Relaxed structures: CdSc3N

In CdSc3N, every N atom was replaced by C or O. Each began in the structure of CdSc3N, and the atoms and the lattice relaxed within its symmetry.

CdSc3N (Pm-3m), relaxed in BLYP (Quantum ESPRESSO):
{"group": "Pm-3m", "cell": {"a": 4.513}, "sites": [["Cd", "1a", 0, 0, 0], ["N", "1b", 0.5, 0.5, 0.5], ["Sc", "3c", 0, 0.5, 0.5]]}

CdSc3N (Pm-3m), relaxed in MS1 (VASP):
{"group": "Pm-3m", "cell": {"a": 4.479}, "sites": [["Cd", "1a", 0, 0, 0], ["N", "1b", 0.5, 0.5, 0.5], ["Sc", "3c", 0, 0.5, 0.5]]}

CdSc3N (Pm-3m), relaxed in r2SCAN+rVV10 (VASP):
{"group": "Pm-3m", "cell": {"a": 4.452}, "sites": [["Cd", "1a", 0, 0, 0], ["N", "1b", 0.5, 0.5, 0.5], ["Sc", "3c", 0, 0.5, 0.5]]}

CdSc3C (Pm-3m), relaxed in r2SCAN (our DFT code):
{"group": "Pm-3m", "cell": {"a": 4.552}, "sites": [["C", "1b", 0.5, 0.5, 0.5], ["Cd", "1a", 0, 0, 0], ["Sc", "3c", 0, 0.5, 0.5]]}

CdSc3C (Pm-3m), relaxed in HSE06 (our DFT code):
{"group": "Pm-3m", "cell": {"a": 4.554}, "sites": [["C", "1b", 0.5, 0.5, 0.5], ["Cd", "1a", 0, 0, 0], ["Sc", "3c", 0, 0.5, 0.5]]}

CdSc3O (Pm-3m), relaxed in PBEsol (our DFT code):
{"group": "Pm-3m", "cell": {"a": 4.386}, "sites": [["Cd", "1a", 0, 0, 0], ["O", "1b", 0.5, 0.5, 0.5], ["Sc", "3c", 0, 0.5, 0.5]]}

CdSc3O (Pm-3m), relaxed in BLYP (Quantum ESPRESSO):
{"group": "Pm-3m", "cell": {"a": 4.492}, "sites": [["Cd", "1a", 0, 0, 0], ["O", "1b", 0.5, 0.5, 0.5], ["Sc", "3c", 0, 0.5, 0.5]]}

CdSc3O (Pm-3m), relaxed in MS1 (VASP):
{"group": "Pm-3m", "cell": {"a": 4.452}, "sites": [["Cd", "1a", 0, 0, 0], ["O", "1b", 0.5, 0.5, 0.5], ["Sc", "3c", 0, 0.5, 0.5]]}

CdSc3O (Pm-3m), relaxed in r2SCAN+rVV10 (VASP):
{"group": "Pm-3m", "cell": {"a": 4.422}, "sites": [["Cd", "1a", 0, 0, 0], ["O", "1b", 0.5, 0.5, 0.5], ["Sc", "3c", 0, 0.5, 0.5]]}

CdSc3O (Pm-3m), relaxed in HSE06 (our DFT code):
{"group": "Pm-3m", "cell": {"a": 4.427}, "sites": [["Cd", "1a", 0, 0, 0], ["O", "1b", 0.5, 0.5, 0.5], ["Sc", "3c", 0, 0.5, 0.5]]}
